Relaxed structures from a DFT study of interstitial O in amorphous InGaZnO4 (cooled at 3 K/ps)

They can include metastable forms and reference structures, such as a clean host or a free molecule. Learned potentials proposed many of the starting structures, and made any amorphous part.

A periodic cell (Ga24In24O97Zn24), relaxed in r2SCAN:
169
Lattice="12.899 0 0 0 12.899 0 0 0 12.899" pbc="T T T"
O 11.282 3.4 0.052
O 5.258 6.698 0.211
O 1.75 2.874 0.289
O 5.121 3.856 0.296
O 7.717 5.259 0.543
O 8.05 8.173 0.536
O 10.96 8.591 0.485
O 2.212 7.822 0.562
O 0.206 5.277 0.823
O 8.652 10.985 0.753
Ga 9.606 7.329 0.873
Zn 2.052 0.883 1.076
O 6.916 1.695 1.081
Ga 5.953 5.251 1.147
Zn 3.437 3.508 1.193
In 4.335 8.449 1.156
Zn 1.395 9.641 1.224
O 3.233 10.295 1.174
In 8.471 0.228 1.28
In 9.82 4.323 1.356
Zn 10.352 10.174 1.406
Ga 5.273 1.122 1.547
In 12.878 3.299 1.476
O 5.201 12.168 1.505
Ga 11.58 0.19 1.712
In 1.723 6.237 1.833
Zn 7.55 9.582 1.893
O 3.625 1.758 2.046
O 0.201 1.256 2.084
O 10.149 1.229 2.176
Ga 3.704 11.505 2.43
O 2.892 4.708 2.519
O 9.666 6.392 2.478
O 11.27 11.458 2.507
O 5.788 9.116 2.593
O 11.399 3.957 2.844
O 2.199 12.503 2.766
O 8.587 3.683 2.875
O 5.999 5.542 2.916
O 3.346 7.404 2.881
O 9.247 9.416 2.989
O 1.139 9.612 3.101
O 8.034 12.196 3.144
O 5.634 1.417 3.577
O 0.695 6.786 3.565
Ga 1.065 0.748 3.713
Zn 10.125 2.428 3.729
In 7.951 5.53 3.711
Zn 11.925 5.596 3.692
Zn 7.18 2.586 3.822
In 4.077 5.686 3.966
Zn 9.97 7.976 4.019
Ga 1.991 8.212 4.003
In 9.705 11.259 4.022
Zn 6.323 12.472 3.985
O 1.921 2.266 4.147
O 4.612 11.325 4.068
Ga 3.842 2.005 4.151
Ga 5.087 9.426 4.252
O 12.708 12.63 4.572
In 0.15 10.504 4.663
O 4.13 3.675 4.905
O 8.63 1.932 4.967
O 11.243 6.88 5.036
O 8.436 7.025 5.048
O 3.464 8.943 4.951
O 11.071 9.914 5.048
O 7.221 4.132 5.164
O 11.37 2.133 5.278
Zn 1.887 3.794 5.416
O 0.002 4.569 5.374
O 6.386 9.265 5.513
Zn 3.382 11.938 5.547
O 3.643 0.91 5.742
O 2.39 5.789 5.65
O 5.179 6.305 5.652
O 0.974 8.586 5.72
O 6.998 12.367 5.801
O 9.977 12.451 5.811
Ga 11.615 0.435 5.9
In 0.344 6.604 5.933
Zn 5.589 4.272 6.038
Zn 6.737 7.425 6.038
Ga 8.422 0.546 6.131
O 1.601 11.209 6.108
Ga 11.649 3.622 6.272
Zn 9.806 6.488 6.376
Zn 8.411 3.432 6.514
O 10.08 4.57 6.591
In 2.631 9.38 6.857
Zn 10.985 9.449 6.869
In 6.32 10.792 6.906
O 4.206 10.89 6.986
O 1.901 2.946 7.238
In 3.702 6.025 7.235
Ga 3.087 1.551 7.406
O 12.522 0.498 7.472
O 7.925 1.604 7.577
O 7.383 6.978 7.806
O 10.268 7.896 7.771
O 5.264 4.682 7.873
O 0.084 6.261 7.996
O 3.536 7.897 7.984
O 11.917 10.612 8.021
O 11.935 3.383 8.115
In 0.842 11.832 8.059
O 7.811 10.166 8.212
O 4.59 2.08 8.36
Zn 6.229 1.075 8.544
O 8.287 4.112 8.458
O 2.694 0.136 8.642
In 0.932 4.366 8.572
Zn 10.365 4.518 8.705
O 5.815 12.104 8.704
O 2.244 10.38 8.801
Ga 4.003 11.376 8.836
Zn 11.756 1.538 8.882
O 2.906 5.011 8.937
In 8.528 8.258 8.909
In 6.745 5.481 9.136
Zn 11.768 7.276 9.142
Ga 4.238 3.683 9.239
Ga 8.593 2.452 9.29
O 5.103 9.795 9.402
O 9.923 1.157 9.538
Ga 4.216 8.227 9.652
Ga 6.765 10.601 9.721
Ga 11.355 10.698 9.766
O 10.784 5.831 10.083
O 7.182 1.665 10.21
O 5.33 6.928 10.305
O 11.454 8.906 10.29
O 0.133 11.588 10.256
O 3.033 2.783 10.516
O 5.612 4.113 10.5
O 9.676 3.522 10.566
O 0.468 4.254 10.619
O 7.994 6.431 10.591
O 7.794 9.149 10.634
O 9.868 11.307 10.568
O 12.504 1.543 10.657
Zn 8.614 12.895 10.653
O 2.775 8.434 10.803
O 3.695 11.59 10.814
In 3.267 0.783 10.861
In 1.914 10.385 10.927
Ga 9.212 5.223 11.188
O 7.069 11.668 11.205
O 0.161 7.117 11.487
Ga 0.079 0.038 11.567
Ga 1.926 3.784 11.578
Zn 4.643 5.457 11.57
In 10.642 1.866 11.651
In 12.057 5.267 11.847
Ga 1.98 7.108 11.775
Zn 8.684 10.425 11.846
In 6.702 7.794 11.855
In 6.463 2.506 12.002
O 2.745 5.437 11.955
Ga 12.149 8.659 11.979
O 1.794 0.06 12.235
O 4.902 0.901 12.232
O 8.895 0.999 12.299
O 0.522 9.927 12.436
In 5.27 11.517 12.354
O 8.101 4.139 12.535
O 5.484 9.44 12.54
O 10.171 5.88 12.71
O 11.634 0.069 12.792

A periodic cell (Ga24In24O97Zn24), relaxed in HSE06:
169
Lattice="12.899 0 0 0 12.899 0 0 0 12.899" pbc="T T T"
O 11.241 3.412 0.081
O 5.323 6.696 0.211
O 1.755 2.89 0.299
O 5.112 3.877 0.285
O 8.033 8.154 0.51
O 10.947 8.59 0.47
O 7.778 4.995 0.601
O 2.248 7.803 0.554
O 0.213 5.269 0.815
Ga 9.594 7.334 0.845
O 8.658 10.976 0.75
O 6.909 1.655 1.017
Zn 2.078 0.911 1.071
Ga 6.005 5.239 1.131
Zn 3.444 3.522 1.195
In 4.36 8.45 1.161
Zn 1.414 9.628 1.227
O 3.242 10.259 1.242
In 8.49 0.219 1.273
In 9.843 4.369 1.425
Zn 10.354 10.173 1.416
In 12.867 3.3 1.456
O 5.154 12.21 1.453
Ga 11.587 0.193 1.717
Ga 5.332 1.134 1.679
In 1.726 6.238 1.823
Zn 7.567 9.568 1.883
O 0.2 1.272 2.085
O 3.671 1.79 2.077
O 10.151 1.211 2.199
Ga 3.714 11.521 2.425
O 2.903 4.734 2.509
O 9.612 6.404 2.457
O 11.268 11.465 2.511
O 5.803 9.111 2.593
O 11.432 3.974 2.847
O 2.223 12.539 2.753
O 6.027 5.518 2.902
O 3.358 7.409 2.884
O 8.638 3.682 2.951
O 9.257 9.42 3.001
O 1.099 9.598 3.104
O 8.052 12.199 3.139
O 5.673 1.413 3.611
O 0.719 6.782 3.554
Ga 1.067 0.759 3.7
Zn 11.99 5.581 3.724
Zn 10.137 2.41 3.751
In 7.939 5.511 3.75
Zn 7.216 2.589 3.895
In 4.087 5.69 3.944
Zn 9.953 7.944 3.998
Ga 1.992 8.217 3.992
In 9.722 11.265 4.019
Zn 6.363 12.456 4.025
O 4.636 11.342 4.053
Ga 3.829 2.017 4.155
O 1.917 2.27 4.154
Ga 5.088 9.436 4.238
O 12.731 12.634 4.574
In 0.152 10.502 4.668
O 4.138 3.682 4.885
O 3.454 8.987 4.923
O 8.654 1.928 5.026
O 11.258 6.884 5.031
O 8.439 7.006 5.06
O 11.083 9.945 5.065
O 7.222 4.13 5.209
O 11.388 2.14 5.294
Zn 1.883 3.798 5.428
O 12.897 4.583 5.399
O 6.366 9.268 5.513
Zn 3.39 11.935 5.543
O 5.166 6.306 5.628
O 3.635 0.912 5.732
O 2.385 5.791 5.653
O 0.992 8.574 5.718
O 7.038 12.34 5.827
O 9.995 12.458 5.805
Ga 11.633 0.438 5.897
Zn 5.571 4.283 6.04
In 0.356 6.611 5.953
Zn 6.726 7.428 6.038
O 1.601 11.201 6.1
Ga 8.443 0.536 6.175
Ga 11.653 3.626 6.293
Zn 9.836 6.49 6.374
Zn 8.416 3.431 6.557
O 10.092 4.573 6.637
In 2.638 9.383 6.838
Zn 10.955 9.479 6.884
In 6.311 10.783 6.909
O 4.207 10.889 6.983
O 1.905 2.951 7.247
In 3.693 6.035 7.221
Ga 3.085 1.554 7.398
O 12.521 0.483 7.477
O 7.923 1.591 7.606
O 7.321 6.982 7.819
O 10.236 7.913 7.779
O 5.236 4.703 7.869
O 0.067 6.257 7.997
O 3.543 7.904 7.96
O 11.922 10.616 8.031
In 0.84 11.821 8.043
O 11.957 3.376 8.123
O 7.785 10.149 8.205
O 4.581 2.09 8.349
O 8.264 4.111 8.486
O 2.689 0.133 8.624
Zn 6.219 1.077 8.582
In 0.925 4.373 8.588
Zn 10.388 4.504 8.737
O 5.798 12.097 8.704
O 2.232 10.375 8.773
Ga 3.994 11.363 8.834
Zn 11.759 1.53 8.89
O 2.882 5.027 8.911
In 8.484 8.239 8.901
In 6.719 5.473 9.143
Zn 11.747 7.283 9.141
Ga 4.197 3.692 9.22
Ga 8.591 2.455 9.31
O 5.09 9.791 9.403
O 9.923 1.166 9.54
Ga 4.199 8.223 9.636
Ga 6.753 10.6 9.712
Ga 11.374 10.699 9.775
O 10.78 5.848 10.1
O 7.192 1.673 10.23
O 5.314 6.944 10.315
O 11.504 8.916 10.295
O 0.146 11.594 10.262
O 2.979 2.782 10.478
O 9.716 3.536 10.542
O 5.557 4.115 10.474
O 0.452 4.267 10.634
O 7.986 6.452 10.562
O 7.787 9.157 10.618
O 9.875 11.292 10.552
O 12.487 1.541 10.674
Zn 8.637 12.892 10.652
In 3.23 0.778 10.8
O 2.739 8.413 10.762
O 3.648 11.568 10.798
In 1.896 10.356 10.89
Ga 9.185 5.222 11.17
O 7.069 11.665 11.188
O 0.156 7.107 11.528
Ga 0.089 0.043 11.577
Ga 1.915 3.784 11.576
Zn 4.644 5.464 11.581
In 10.644 1.883 11.657
Ga 1.975 7.099 11.772
In 6.677 7.842 11.828
Zn 8.68 10.439 11.832
In 12.035 5.273 11.855
O 2.742 5.433 11.939
In 6.367 2.497 11.969
Ga 12.16 8.657 11.987
O 4.886 0.882 12.076
O 1.802 0.108 12.225
O 8.964 0.942 12.309
O 7.961 4.137 12.348
In 5.256 11.564 12.306
O 0.548 9.909 12.432
O 5.46 9.474 12.535
O 10.132 5.861 12.707
O 11.664 0.062 12.808

A periodic cell (Ga24In24O97Zn24, charge -1, net moment 1 μB), relaxed in r2SCAN:
169
Lattice="12.899 0 0 0 12.899 0 0 0 12.899" pbc="T T T"
O 11.301 3.356 0.017
O 5.34 6.721 0.227
O 1.771 2.924 0.342
O 5.227 3.955 0.33
O 8.128 8.303 0.445
O 2.221 7.816 0.549
O 10.923 8.566 0.467
O 0.199 5.298 0.798
O 8.635 11.019 0.76
Ga 9.534 7.233 0.909
Zn 2.088 0.973 1.057
O 6.922 1.677 1.055
In 4.329 8.448 1.143
Zn 3.519 3.595 1.209
In 9.637 4.087 1.205
Ga 6.134 5.335 1.198
O 7.95 5.607 1.24
Zn 1.386 9.637 1.212
O 3.226 10.284 1.187
In 8.489 0.234 1.273
Zn 10.32 10.131 1.413
In 12.843 3.347 1.509
O 5.179 12.203 1.487
Ga 11.58 0.21 1.685
Ga 5.322 1.144 1.657
In 1.703 6.237 1.833
Zn 7.532 9.606 1.867
O 0.192 1.284 2.082
O 10.162 1.279 2.143
O 3.675 1.827 2.055
Ga 3.701 11.514 2.414
O 11.226 11.482 2.472
O 2.801 4.678 2.562
O 9.95 6.631 2.608
O 5.781 9.109 2.58
O 2.221 12.549 2.719
O 11.314 4.03 2.778
O 8.611 3.598 2.937
O 3.316 7.399 2.875
O 5.898 5.467 2.991
O 9.17 9.509 3.029
O 1.126 9.64 3.09
O 8.037 12.301 3.164
Zn 11.682 5.861 3.413
O 0.621 6.828 3.519
O 5.652 1.417 3.623
In 7.968 5.537 3.571
Ga 1.056 0.736 3.685
Zn 10.143 2.47 3.734
Zn 7.194 2.593 3.906
In 4.025 5.673 3.979
Ga 1.962 8.22 3.982
In 9.694 11.316 4.014
Zn 6.327 12.457 4.016
Zn 9.938 8.079 4.064
O 4.614 11.33 4.057
Ga 3.842 2.006 4.186
O 1.934 2.213 4.194
Ga 5.076 9.417 4.239
O 12.701 12.611 4.546
In 0.135 10.486 4.673
O 3.439 8.967 4.921
O 8.653 1.942 5.046
O 4.11 3.664 4.955
O 8.401 6.998 4.991
O 11.047 9.916 5.036
O 11.226 6.919 5.084
O 7.249 4.18 5.164
O 11.389 2.134 5.254
Zn 1.881 3.773 5.432
O 0.045 4.521 5.417
O 6.365 9.239 5.505
O 2.38 5.808 5.615
Zn 3.379 11.927 5.55
O 5.139 6.312 5.673
O 0.958 8.569 5.701
O 3.694 0.89 5.774
O 7.027 12.326 5.812
O 9.99 12.452 5.824
Ga 11.626 0.439 5.879
In 0.297 6.559 5.857
Zn 5.611 4.314 6.017
Zn 6.731 7.381 6.003
O 1.596 11.199 6.099
Ga 8.428 0.531 6.17
Ga 11.648 3.627 6.26
Zn 9.767 6.475 6.337
Zn 8.411 3.444 6.517
O 10.084 4.572 6.611
In 2.614 9.351 6.841
Zn 10.983 9.426 6.859
In 6.306 10.76 6.901
O 4.195 10.863 6.98
In 3.668 6.002 7.228
O 1.928 2.937 7.268
O 12.541 0.491 7.444
Ga 3.098 1.535 7.42
O 7.905 1.562 7.615
O 7.379 6.943 7.789
O 10.25 7.885 7.758
O 5.241 4.65 7.871
O 0.081 6.259 7.968
O 3.534 7.882 7.971
O 11.903 10.607 8.013
O 11.925 3.371 8.114
In 0.836 11.813 8.053
O 7.809 10.155 8.194
O 4.565 2.034 8.451
O 8.274 4.085 8.464
O 2.679 0.107 8.631
Zn 6.222 1.05 8.592
In 0.913 4.369 8.57
Zn 10.356 4.527 8.693
O 5.8 12.076 8.703
O 2.231 10.347 8.782
Ga 3.994 11.335 8.834
Zn 11.775 1.527 8.854
O 2.886 5.021 8.941
In 8.516 8.239 8.881
In 6.723 5.46 9.137
Zn 11.768 7.258 9.122
Ga 8.601 2.419 9.285
Ga 4.207 3.683 9.255
O 5.105 9.764 9.39
O 9.949 1.132 9.529
Ga 4.211 8.195 9.64
Ga 6.766 10.588 9.71
Ga 11.357 10.679 9.768
O 10.752 5.833 10.075
O 7.212 1.63 10.225
O 0.144 11.573 10.248
O 5.32 6.909 10.316
O 11.474 8.889 10.275
O 3.002 2.798 10.53
O 9.704 3.506 10.544
O 5.596 4.094 10.501
O 12.552 1.522 10.616
O 0.463 4.269 10.628
O 7.955 6.4 10.615
O 7.792 9.137 10.597
O 9.871 11.27 10.588
Zn 8.628 12.863 10.671
In 3.28 0.785 10.795
O 2.77 8.405 10.789
O 3.673 11.563 10.796
In 1.906 10.345 10.908
Ga 9.18 5.198 11.208
O 7.083 11.642 11.197
O 0.155 7.108 11.48
Ga 0.13 0.033 11.555
In 10.69 1.828 11.611
Ga 1.908 3.79 11.607
Zn 4.685 5.433 11.639
In 12.027 5.266 11.848
Ga 1.971 7.085 11.77
In 6.699 7.831 11.844
Zn 8.686 10.364 11.873
In 6.461 2.512 11.99
O 2.767 5.431 11.972
Ga 12.124 8.64 11.987
O 4.921 0.894 12.125
O 1.833 0.107 12.228
O 8.954 0.973 12.297
In 5.27 11.562 12.327
O 8.171 3.94 12.403
O 0.518 9.909 12.424
O 5.474 9.474 12.536
O 10.156 5.829 12.718
O 11.678 0.064 12.769

A periodic cell (Ga24In24O97Zn24, charge -1, net moment 1 μB), relaxed in HSE06:
169
Lattice="12.899 0 0 0 12.899 0 0 0 12.899" pbc="T T T"
O 11.286 3.37 0.029
O 5.365 6.73 0.235
O 1.781 2.939 0.342
O 5.259 3.969 0.326
O 8.134 8.31 0.419
O 10.913 8.592 0.435
O 2.252 7.795 0.552
O 0.214 5.289 0.805
O 8.64 11.021 0.751
Ga 9.54 7.25 0.904
O 6.908 1.636 1.012
Zn 2.1 0.996 1.053
Zn 3.539 3.604 1.207
In 9.652 4.151 1.24
Ga 6.161 5.35 1.207
In 4.348 8.448 1.156
Zn 1.404 9.623 1.215
O 3.234 10.253 1.241
In 8.497 0.227 1.267
O 7.97 5.634 1.324
Zn 10.322 10.143 1.414
O 5.144 12.221 1.45
In 12.837 3.346 1.497
Ga 11.585 0.211 1.688
Ga 5.345 1.139 1.713
In 1.711 6.238 1.837
Zn 7.546 9.606 1.861
O 0.19 1.297 2.08
O 3.702 1.844 2.063
O 10.16 1.252 2.158
Ga 3.706 11.524 2.414
O 2.821 4.697 2.547
O 11.233 11.487 2.478
O 10.026 6.665 2.579
O 5.793 9.104 2.587
O 2.235 12.569 2.712
O 11.323 4.035 2.77
O 8.621 3.598 2.948
O 3.319 7.403 2.891
O 5.876 5.436 2.993
O 9.177 9.521 3.036
O 1.095 9.627 3.093
O 8.045 12.294 3.157
Zn 11.707 5.88 3.398
O 0.64 6.821 3.517
O 5.663 1.415 3.64
In 7.929 5.517 3.581
Ga 1.06 0.746 3.674
Zn 10.147 2.464 3.732
Zn 7.209 2.594 3.935
In 4.016 5.671 3.981
Zn 9.939 8.064 4.039
Ga 1.961 8.227 3.982
O 4.63 11.34 4.047
In 9.708 11.325 4.005
Zn 6.35 12.455 4.036
Ga 3.833 2.014 4.189
O 1.932 2.221 4.183
Ga 5.075 9.424 4.234
O 12.724 12.621 4.553
In 0.14 10.492 4.671
O 3.431 9.005 4.907
O 4.105 3.663 4.957
O 8.398 6.976 4.971
O 11.065 9.945 5.041
O 8.659 1.94 5.066
O 11.242 6.934 5.089
O 7.242 4.173 5.186
O 11.386 2.139 5.269
Zn 1.869 3.767 5.444
O 0.037 4.527 5.432
O 6.345 9.241 5.516
Zn 3.378 11.919 5.545
O 2.38 5.801 5.625
O 5.126 6.314 5.667
O 0.974 8.554 5.703
O 3.665 0.887 5.763
O 7.042 12.322 5.829
O 9.995 12.461 5.808
Ga 11.634 0.443 5.874
In 0.304 6.556 5.861
Zn 5.595 4.322 6.023
Zn 6.726 7.378 5.997
O 1.589 11.188 6.099
Ga 8.437 0.531 6.187
Ga 11.645 3.631 6.271
Zn 9.782 6.475 6.316
Zn 8.414 3.44 6.534
O 10.083 4.574 6.623
In 2.617 9.349 6.832
Zn 10.989 9.435 6.856
In 6.287 10.77 6.896
O 4.189 10.863 6.981
In 3.664 6.008 7.226
O 1.901 2.923 7.274
Ga 3.089 1.538 7.413
O 12.524 0.471 7.453
O 7.908 1.557 7.628
O 7.362 6.942 7.796
O 10.229 7.901 7.758
O 5.239 4.68 7.88
O 0.068 6.246 7.963
O 3.528 7.883 7.963
O 11.913 10.603 8.019
In 0.831 11.807 8.041
O 11.919 3.369 8.121
O 7.78 10.169 8.183
O 4.565 2.057 8.408
O 8.279 4.081 8.486
O 2.679 0.108 8.627
Zn 6.212 1.052 8.604
In 0.903 4.368 8.575
Zn 10.35 4.517 8.7
O 5.779 12.074 8.704
In 8.483 8.27 8.834
O 2.22 10.349 8.764
Ga 3.981 11.333 8.833
Zn 11.767 1.523 8.861
O 2.873 5.007 8.911
In 6.721 5.458 9.146
Zn 11.752 7.251 9.116
Ga 4.199 3.686 9.243
Ga 8.587 2.416 9.31
O 5.087 9.764 9.39
O 9.94 1.145 9.543
Ga 4.199 8.193 9.634
Ga 6.745 10.586 9.704
Ga 11.375 10.667 9.771
O 10.754 5.819 10.086
O 7.201 1.631 10.236
O 5.313 6.922 10.322
O 11.531 8.886 10.269
O 0.149 11.575 10.252
O 2.991 2.787 10.51
O 5.579 4.09 10.493
O 12.524 1.519 10.63
O 9.667 3.501 10.591
O 0.465 4.274 10.635
O 7.922 6.37 10.643
O 7.776 9.12 10.566
O 9.874 11.232 10.571
Zn 8.655 12.841 10.675
In 3.25 0.775 10.774
O 2.745 8.389 10.764
O 3.639 11.547 10.794
In 1.894 10.323 10.879
Ga 9.192 5.216 11.202
O 7.081 11.626 11.185
O 0.16 7.093 11.52
Ga 0.127 0.036 11.557
In 10.683 1.838 11.63
Ga 1.916 3.787 11.598
Zn 4.7 5.441 11.646
Ga 1.977 7.076 11.775
In 6.69 7.845 11.836
In 12.035 5.262 11.863
O 2.776 5.426 11.949
Zn 8.679 10.342 11.864
O 4.91 0.873 12.037
In 6.408 2.489 11.975
Ga 12.141 8.636 11.989
O 1.827 0.14 12.221
O 8.988 0.932 12.302
In 5.263 11.575 12.298
O 8.183 3.902 12.399
O 0.547 9.89 12.417
O 5.465 9.487 12.537
O 10.152 5.836 12.715
O 11.694 0.061 12.781

A periodic cell (Ga24In24O97Zn24, charge -1, net moment 1 μB), relaxed in r2SCAN:
169
Lattice="12.899 0 0 0 12.899 0 0 0 12.899" pbc="T T T"
O 11.195 3.437 0.053
O 10.737 8.869 0.145
O 7.702 4.466 0.194
O 1.617 2.972 0.348
O 5.036 3.791 0.298
O 5.453 6.581 0.264
O 8.091 8.297 0.416
O 2.251 7.802 0.558
Zn 1.93 1.043 0.778
O 8.57 11.059 0.755
O 0.159 5.308 0.882
Ga 9.646 7.423 0.862
Ga 5.132 1.026 1.058
O 6.82 1.676 1.06
Ga 6.171 5.043 1.1
In 4.357 8.357 1.174
Zn 1.441 9.615 1.19
In 8.417 0.26 1.317
Zn 3.459 3.399 1.331
In 9.589 4.272 1.311
O 3.262 10.289 1.267
Zn 10.28 10.239 1.408
In 12.75 3.327 1.544
O 5.274 12.104 1.46
Ga 11.589 0.197 1.711
O 3.518 1.485 1.771
In 1.792 6.158 1.802
Zn 7.528 9.575 1.867
O 0.302 1.174 2.065
O 10.187 1.287 2.133
O 8.924 6.156 2.141
O 10.829 7.284 2.353
Ga 3.806 11.53 2.478
O 11.252 11.478 2.507
O 2.83 4.59 2.616
O 5.814 9.011 2.577
O 11.273 4.073 2.824
O 5.967 5.299 2.886
O 3.379 7.32 2.868
O 8.513 3.563 2.961
O 1.03 9.519 3.036
O 9.148 9.539 3.018
O 8.079 12.387 3.217
Zn 11.842 5.889 3.365
O 0.77 6.722 3.544
O 2.414 12.259 3.465
Ga 1.155 0.679 3.709
O 5.544 1.444 3.704
Zn 10.055 2.443 3.733
In 7.848 5.465 3.81
Zn 7.115 2.533 3.888
In 4.087 5.605 3.975
Zn 10.071 8.143 4.037
Ga 1.979 8.183 3.953
In 9.68 11.318 4.041
Zn 6.326 12.539 3.985
O 4.793 11.274 4.074
O 2.049 2.16 4.204
Ga 5.114 9.393 4.224
Ga 3.917 1.917 4.452
O 12.691 12.635 4.535
In 0.15 10.501 4.604
O 3.433 8.989 4.857
O 8.466 7.047 5.004
O 11.053 9.878 4.998
O 8.613 1.91 5.06
O 4.087 3.65 5.073
O 11.287 6.881 5.064
O 11.357 2.124 5.22
O 7.209 4.092 5.266
Zn 1.929 3.747 5.446
O 0.1 4.483 5.402
Zn 3.27 11.894 5.395
O 6.354 9.201 5.532
O 2.422 5.784 5.659
O 5.2 6.249 5.657
O 0.968 8.529 5.674
O 7.033 12.312 5.805
O 9.99 12.441 5.848
Ga 11.62 0.442 5.871
In 0.351 6.523 5.861
O 3.717 0.813 5.963
Zn 6.755 7.387 6.022
Zn 5.59 4.248 6.115
O 1.508 11.152 6.12
Ga 8.414 0.504 6.196
Ga 11.67 3.61 6.204
Zn 9.826 6.482 6.293
Zn 8.447 3.358 6.534
O 10.082 4.554 6.501
In 2.6 9.33 6.803
Zn 10.986 9.382 6.821
In 6.239 10.774 6.865
O 4.124 10.872 6.932
O 1.897 2.912 7.305
In 3.695 5.964 7.262
O 12.501 0.516 7.459
Ga 3.042 1.504 7.527
O 7.887 1.553 7.651
O 7.355 6.912 7.794
O 10.241 7.851 7.754
O 5.24 4.596 7.944
O 3.529 7.859 7.949
O 0.044 6.221 7.972
O 11.791 10.649 7.952
In 0.763 11.785 8.022
O 11.902 3.393 8.079
O 7.769 10.155 8.155
O 8.371 4.098 8.481
Zn 10.352 4.598 8.518
Zn 6.19 1.012 8.606
O 4.498 1.965 8.621
In 0.908 4.358 8.589
O 2.583 0.08 8.689
O 2.167 10.321 8.745
O 5.752 12.048 8.683
In 8.478 8.255 8.838
Ga 3.949 11.281 8.794
Zn 11.758 1.572 8.865
O 2.894 4.982 8.986
Zn 11.74 7.227 9.11
In 6.72 5.46 9.162
Ga 8.522 2.456 9.347
O 5.084 9.725 9.342
Ga 4.229 3.661 9.371
O 9.948 1.313 9.63
Ga 4.185 8.167 9.638
Ga 6.738 10.566 9.683
Ga 11.249 10.694 9.702
O 10.741 5.67 10.059
O 11.487 8.896 10.172
O 0.028 11.567 10.202
O 7.157 1.572 10.251
O 5.274 6.867 10.323
O 5.691 4.101 10.545
O 7.967 6.457 10.566
O 7.76 9.121 10.573
O 9.797 11.312 10.571
In 3.288 0.746 10.726
O 12.472 1.593 10.654
O 3.023 2.796 10.652
O 0.445 4.31 10.65
O 2.71 8.403 10.738
O 3.642 11.496 10.745
Zn 8.512 12.864 10.741
In 1.856 10.366 10.851
O 9.049 3.48 11.015
Ga 9.19 5.296 11.181
O 7.02 11.576 11.204
Ga 0.011 0.033 11.482
O 0.117 7.137 11.52
Ga 1.89 3.827 11.631
In 10.599 1.884 11.676
Zn 4.668 5.359 11.709
Ga 1.951 7.114 11.766
In 6.683 7.768 11.824
In 12.031 5.291 11.917
Ga 12.128 8.729 11.896
Zn 8.672 10.304 11.886
O 2.733 5.462 12.014
O 1.743 0.035 12.082
O 4.859 0.67 12.111
In 6.943 2.703 12.052
O 8.83 1.048 12.341
In 5.194 11.384 12.306
O 0.548 9.926 12.407
O 5.36 9.317 12.472
O 10.127 5.942 12.67
O 11.623 0.115 12.778
